Relaxed surfaces of Cs2AuH2 (R-3m)

Miller indices refer to the conventional cell with roughly a = 5.1 Å, c = 27.6 Å. A slab's termination, or an adsorbate's site, needn't be the most stable one. Unless it was free, the lattice is the bulk crystal's, which may come from another functional.

A (0001) slab (2 Au, 4 Cs and 4 H atoms, net moment 1.3 μB), relaxed in r2SCAN+rVV10:
10
Lattice="5.2369 0 0 -2.6185 4.5353 0 0 0 29.8445" pbc="T T F"
Cs 0 0 8.299
H 0 3.024 8.647
Au 0 3.024 10.291
H 0 3.024 11.924
Cs 2.618 1.512 12.47
Cs 0 3.024 17.375
H 2.618 1.512 17.92
Au 2.618 1.512 19.553
H 2.618 1.512 21.198
Cs 0 0 21.546

A (1 0 -1 10) slab (5 Au, 10 Cs and 10 H atoms), relaxed in r2SCAN+rVV10:
25
Lattice="5.2369 0 0 0 17.6869 0 0 0 28.5967" pbc="T T F"
H 0 17.523 8.268
Cs 2.618 1.54 8.82
Au 0 17.008 9.827
H 2.618 4.413 10.169
Cs 2.618 14.725 10.587
Cs 0 6.051 11.014
H 0 16.445 11.37
Au 2.618 3.71 11.661
H 0 8.524 12.85
Cs 0 1.337 13.05
H 2.618 3.011 13.137
Cs 2.618 10.174 13.451
Au 0 7.753 14.298
Cs 2.618 5.332 15.146
H 2.618 12.496 15.459
Cs 0 14.169 15.547
H 0 6.982 15.746
Au 2.618 11.797 16.936
H 0 16.748 17.227
Cs 0 9.455 17.582
Cs 2.618 0.782 18.01
H 2.618 11.093 18.428
Au 0 16.185 18.77
Cs 2.618 13.966 19.776
H 0 15.67 20.329

A (10-14) slab (3 Au, 6 Cs and 6 H atoms, net moment 2 μB), relaxed in r2SCAN+rVV10:
15
Lattice="5.2369 0 0 0 10.9931 0 0 0 25.7572" pbc="T T F"
H 0 0.966 8.065
Cs 2.618 8.332 8.933
Cs 2.618 2.35 9.125
Au 0 10.757 9.177
H 0 9.511 10.25
H 2.618 3.746 11.82
Cs 0 5.092 12.814
Au 2.618 2.495 12.879
Cs 0 10.891 12.944
H 2.618 1.243 13.937
H 0 6.471 15.507
Cs 2.618 2.64 16.633
Au 0 5.225 16.58
Cs 2.618 7.651 16.825
H 0 4.024 17.692
